Relaxed structures: P63/mmc NbSe2(0001) on I4/mmm Ba2ZrS4(001)

12 cells of NbSe2(0001) on 5 of Ba2ZrS4(001), with [11-20] along [1-10]; the film is strained by +1.1% and −2.7% in the plane and +0.8% along its normal. The learned potential PET-MAD placed the film on the substrate, for up to three pairs of terminations. DFT then relaxed up to 6 Å on each side of the interface, with the rest of the substrate held and the rest of the film rigid, and the same atoms of each slab alone.

The interface (30 Ba, 24 Nb, 60 S, 48 Se and 15 Zr atoms), relaxed in r2SCAN+rVV10:
177
Lattice="4.9585 4.9585 0 -14.8754 9.917 0 0 0 48" pbc="T T F"
S -4.964 4.953 7.276
S -0.006 4.953 7.276
S 4.952 4.953 7.276
S -9.923 9.911 7.276
S -4.964 9.911 7.276
Ba -2.472 2.478 7.71
Ba -7.431 7.436 7.71
Ba -2.472 7.436 7.71
Ba -12.389 12.395 7.71
Ba -7.431 12.395 7.71
S 0.006 2.477 9.85
Zr -4.955 4.956 9.814
S -2.478 4.956 9.849
Zr 0.003 4.956 9.814
S 2.48 4.956 9.849
S -9.911 7.435 9.85
S -4.952 7.435 9.85
S 0.006 7.435 9.85
Zr -14.872 9.915 9.814
S -12.395 9.915 9.849
Zr -9.914 9.915 9.814
S -7.437 9.915 9.849
Zr -4.955 9.915 9.814
S -2.478 9.915 9.849
S -9.911 12.393 9.85
Ba -2.479 2.479 12.085
Ba 2.479 2.479 12.085
Ba -7.438 7.438 12.085
Ba -2.479 7.438 12.085
Ba -7.438 12.396 12.085
S 0 0 12.428
S -4.959 4.958 12.428
S 0 4.958 12.428
S -9.917 9.917 12.428
S -4.959 9.917 12.428
S -2.479 2.479 15.151
S 2.479 2.479 15.151
S -7.438 7.438 15.151
S -2.479 7.438 15.151
S -7.438 12.396 15.151
Ba 0 0 15.494
Ba -4.959 4.958 15.494
Ba 0 4.958 15.494
Ba -9.917 9.917 15.494
Ba -4.959 9.917 15.494
Zr -2.479 2.479 17.731
S 0 2.479 17.731
Zr 2.479 2.479 17.731
S -7.438 4.959 17.731
S -2.479 4.958 17.731
S 2.479 4.958 17.731
S -9.917 7.438 17.731
Zr -7.438 7.438 17.731
S -4.959 7.438 17.731
Zr -2.479 7.438 17.731
S 0 7.438 17.731
S -12.396 9.917 17.731
S -7.438 9.917 17.731
S -9.917 12.396 17.731
Zr -7.438 12.396 17.731
Ba 0 0 19.967
Ba -4.959 4.958 19.967
Ba 0 4.958 19.967
Ba -9.917 9.917 19.967
Ba -4.959 9.917 19.967
S -2.479 2.479 20.31
S 2.479 2.479 20.31
S -7.438 7.438 20.31
S -2.479 7.438 20.31
S -7.438 12.396 20.31
S 0 0 23.033
S -4.959 4.958 23.033
S 0 4.958 23.033
S -9.917 9.917 23.033
S -4.959 9.917 23.033
Ba -2.479 2.479 23.376
Ba 2.479 2.479 23.376
Ba -7.438 7.438 23.376
Ba -2.479 7.438 23.376
Ba -7.438 12.396 23.376
Zr 0 0.003 25.628
S -0.006 2.479 25.626
Zr -4.956 4.957 25.642
S -2.475 4.976 25.617
Zr -0.006 4.964 25.634
S 2.477 4.957 25.575
S -4.979 7.436 25.571
S 0.016 7.444 25.636
Zr -9.914 9.914 25.647
S -7.434 9.932 25.566
Zr -4.955 9.914 25.621
S -9.925 12.398 25.608
S -9.9 7.433 25.662
S -12.398 9.903 25.701
S -2.482 9.891 25.652
Ba -2.488 2.477 27.914
Ba 2.476 2.56 27.856
Ba -2.516 7.415 27.916
Ba -7.376 7.458 27.875
Ba -7.46 12.303 27.87
S 4.789 4.944 28.166
S -4.913 5.037 28.157
S 0.056 4.985 28.151
S -5.036 9.796 28.16
S -9.773 9.984 28.165
Se -3.327 4.308 31.13
Se -6.678 5.165 31.133
Se 2.443 5.97 31.136
Se -0.858 6.816 31.131
Se -4.169 7.647 31.11
Se -0.02 3.484 31.154
Se -7.491 8.475 31.189
Se -10.789 9.291 31.182
Se -14.069 10.097 31.224
Se -4.995 10.958 31.187
Se -8.316 11.777 31.201
Se -11.592 12.595 31.196
Nb -1.923 2.923 32.828
Nb -5.258 3.792 32.792
Nb 3.838 4.626 32.844
Nb 0.529 5.4 32.804
Nb -2.794 6.237 32.793
Nb -6.046 7.056 32.811
Nb -3.62 9.534 32.828
Nb 1.337 2.102 32.861
Nb -9.435 7.904 32.865
Nb -12.649 8.722 32.89
Nb -6.876 10.399 32.851
Nb -10.233 11.155 32.863
Se -0.871 6.822 34.44
Se -0.042 3.522 34.51
Se -3.342 4.331 34.466
Se -6.652 5.163 34.474
Se 2.418 5.997 34.493
Se -4.162 7.624 34.487
Se -7.457 8.452 34.475
Se -14.092 10.113 34.541
Se -4.981 10.934 34.53
Se -8.308 11.755 34.516
Se -11.6 12.609 34.498
Se -10.773 9.294 34.578
Se -0.61 1.615 37.535
Se 1.869 4.095 37.535
Se -1.437 4.921 37.535
Se -4.742 5.748 37.535
Se -8.048 6.574 37.535
Se 1.043 7.4 37.535
Se -2.263 8.227 37.535
Se -5.569 9.053 37.535
Se -8.874 9.88 37.535
Se -12.18 10.706 37.535
Se -6.395 12.359 37.535
Se -9.701 13.185 37.535
Nb 1.307 2.176 39.194
Nb -1.999 3.002 39.194
Nb -5.305 3.829 39.194
Nb 3.786 4.655 39.194
Nb 0.48 5.482 39.194
Nb -2.825 6.308 39.194
Nb -6.131 7.134 39.194
Nb -9.437 7.961 39.194
Nb -12.742 8.787 39.194
Nb -3.652 9.614 39.194
Nb -6.957 10.44 39.194
Nb -10.263 11.267 39.194
Se -0.613 1.612 40.873
Se 1.866 4.092 40.873
Se -1.439 4.918 40.873
Se -4.745 5.745 40.873
Se -8.05 6.571 40.873
Se 1.04 7.397 40.873
Se -2.266 8.224 40.873
Se -5.571 9.05 40.873
Se -8.877 9.877 40.873
Se -12.183 10.703 40.873
Se -6.398 12.356 40.873
Se -9.703 13.182 40.873

The strained slab of P63/mmc NbSe2(0001) alone (24 Nb and 48 Se atoms), relaxed in r2SCAN+rVV10:
72
Lattice="4.9585 4.9585 0 -14.8754 9.917 0 0 0 23.04" pbc="T T F"
Se -0.028 3.5 6.681
Se -3.333 4.327 6.681
Se -6.639 5.153 6.681
Se 2.452 5.98 6.681
Se -0.854 6.806 6.681
Se -4.16 7.632 6.681
Se -7.465 8.459 6.681
Se -10.771 9.285 6.681
Se -14.077 10.112 6.681
Se -4.986 10.938 6.681
Se -8.292 11.764 6.681
Se -11.597 12.591 6.681
Nb 1.369 2.103 8.357
Nb -1.936 2.929 8.357
Nb -5.242 3.756 8.357
Nb 3.848 4.582 8.357
Nb 0.543 5.408 8.357
Nb -2.763 6.235 8.357
Nb -6.068 7.061 8.357
Nb -9.374 7.888 8.357
Nb -12.68 8.714 8.357
Nb -3.589 9.54 8.357
Nb -6.895 10.367 8.357
Nb -10.201 11.193 8.357
Se -0.029 3.505 10.017
Se -3.335 4.331 10.017
Se -6.64 5.157 10.017
Se 2.45 5.984 10.017
Se -0.855 6.81 10.017
Se -4.161 7.637 10.017
Se -7.467 8.463 10.017
Se -10.772 9.29 10.017
Se -14.078 10.116 10.017
Se -4.987 10.942 10.017
Se -8.293 11.769 10.017
Se -11.599 12.595 10.017
Se -0.6 1.595 12.986
Se 1.88 4.074 12.986
Se -1.426 4.901 12.986
Se -4.732 5.727 12.986
Se -8.037 6.553 12.986
Se 1.053 7.38 12.986
Se -2.252 8.206 12.986
Se -5.558 9.033 12.986
Se -8.864 9.859 12.986
Se -12.169 10.685 12.986
Se -6.384 12.338 12.986
Se -9.69 13.165 12.986
Nb 1.317 2.155 14.645
Nb -1.988 2.982 14.645
Nb -5.294 3.808 14.645
Nb 3.796 4.635 14.645
Nb 0.491 5.461 14.645
Nb -2.815 6.287 14.645
Nb -6.12 7.114 14.645
Nb -9.426 7.94 14.645
Nb -12.732 8.767 14.645
Nb -3.641 9.593 14.645
Nb -6.947 10.419 14.645
Nb -10.253 11.246 14.645
Se -0.602 1.592 16.324
Se 1.877 4.071 16.324
Se -1.429 4.897 16.324
Se -4.734 5.724 16.324
Se -8.04 6.55 16.324
Se 1.051 7.377 16.324
Se -2.255 8.203 16.324
Se -5.561 9.03 16.324
Se -8.866 9.856 16.324
Se -12.172 10.682 16.324
Se -6.387 12.335 16.324
Se -9.693 13.162 16.324
